Relaxed surfaces of MgPdTeO6 (P-31c)

Miller indices refer to the conventional cell with roughly a = 5.1 Å, c = 9.0 Å. A slab's termination, or an adsorbate's site, needn't be the most stable one. Unless it was free, the lattice is the bulk crystal's, which may come from another functional.

A (0001) slab (8 Mg, 48 O, 8 Pd and 8 Te atoms), relaxed in r2SCAN:
72
Lattice="5.081 0 0 0 8.8005 0 0 0 32.3883" pbc="T T F"
O 1.898 0.045 8.288
O 4.135 1.632 8.279
O 1.604 2.79 8.325
O 4.406 4.377 8.329
O 1.572 6.011 8.339
O 4.151 7.126 8.287
Mg 0.003 8.78 8.807
Te 2.548 1.538 9.373
Pd 0.004 2.941 9.423
Te 5.072 5.796 9.373
Pd 2.536 7.318 9.389
O 3.483 0.081 10.325
O 0.879 1.345 10.38
O 0.756 7.366 10.352
O 3.356 2.862 10.494
O 0.775 4.439 10.513
O 3.456 5.897 10.461
Mg 2.543 4.413 11.628
Mg 0 8.791 11.784
O 4.222 1.562 12.88
O 1.605 2.859 12.858
O 4.316 4.363 12.882
O 1.673 5.982 12.861
O 4.152 7.272 12.882
O 1.807 8.758 12.861
Pd 2.539 1.467 13.934
Te 5.08 2.936 13.933
Pd 0 5.865 13.936
Te 2.54 7.33 13.943
O 0.855 1.561 14.993
O 3.463 2.876 14.996
O 0.767 4.361 14.991
O 3.394 5.955 14.998
O 0.921 7.284 14.994
O 3.3 8.76 14.999
Mg 5.08 0.007 16.197
Mg 2.542 4.393 16.191
O 1.774 0.04 17.397
O 4.158 1.524 17.392
O 1.686 2.839 17.396
O 4.322 4.441 17.39
O 1.62 5.916 17.394
O 4.228 7.245 17.391
Te 0.001 5.871 18.445
Te 2.541 1.464 18.456
Pd 0.001 2.933 18.454
Pd 2.541 7.336 18.453
O 3.305 0.037 19.506
O 0.935 1.541 19.53
O 3.4 2.838 19.508
O 0.733 4.443 19.528
O 3.469 5.929 19.506
O 0.867 7.219 19.528
Mg 2.541 4.409 20.605
Mg 5.078 8.788 20.761
O 4.265 1.538 21.894
O 4.165 7.304 21.927
O 1.765 8.762 21.875
O 1.661 3.055 22.008
O 1.785 5.835 22.036
O 4.138 4.319 22.063
Pd 2.537 1.459 22.965
Te 5.074 2.862 23.015
Pd 0.004 5.882 22.999
Te 2.55 7.404 23.016
Mg 2.537 4.42 23.581
O 0.968 7.19 24.05
O 3.215 0.023 24.059
O 0.936 1.61 24.063
O 3.486 2.769 24.109
O 0.642 4.356 24.101
O 3.471 6.074 24.101

A (0001) slab (4 Mg, 24 O, 4 Pd and 4 Te atoms), relaxed in r2SCAN with the first 18 atoms held:
36
Lattice="5.081 0 0 -2.5405 4.4002 0 0 0 31.1902" pbc="T T F"
O 1.781 0.039 11.677
O 4.156 1.523 11.677
O 1.684 2.838 11.677
Te 2.54 1.467 12.738
Pd 0 2.933 12.738
O 3.3 0.039 13.798
O 0.925 1.523 13.798
O 3.397 2.838 13.798
Mg 0 0 14.996
O -0.857 1.562 16.194
O 1.616 2.877 16.194
O -0.759 4.361 16.194
Pd 2.54 1.467 17.255
Te 0 2.933 17.255
O 0.857 1.562 18.315
O -1.616 2.877 18.315
O 0.759 4.361 18.315
Mg 0 0 19.513
O 1.88 0.002 7.146
O 4.139 1.627 7.146
O 1.602 2.771 7.146
Pd 2.54 1.467 8.223
Te 0 2.933 8.181
O 0.831 1.548 9.283
O -1.616 2.906 9.283
O 0.784 4.346 9.283
Mg 0 0 10.401
O 1.58 0.123 20.933
O 4.184 1.306 20.933
O 1.858 2.971 20.933
Te 2.54 1.467 21.937
Pd 0 2.933 21.904
Mg 0 0 22.484
O 3.206 0.066 23.059
O 0.995 1.591 23.059
O 3.42 2.743 23.059
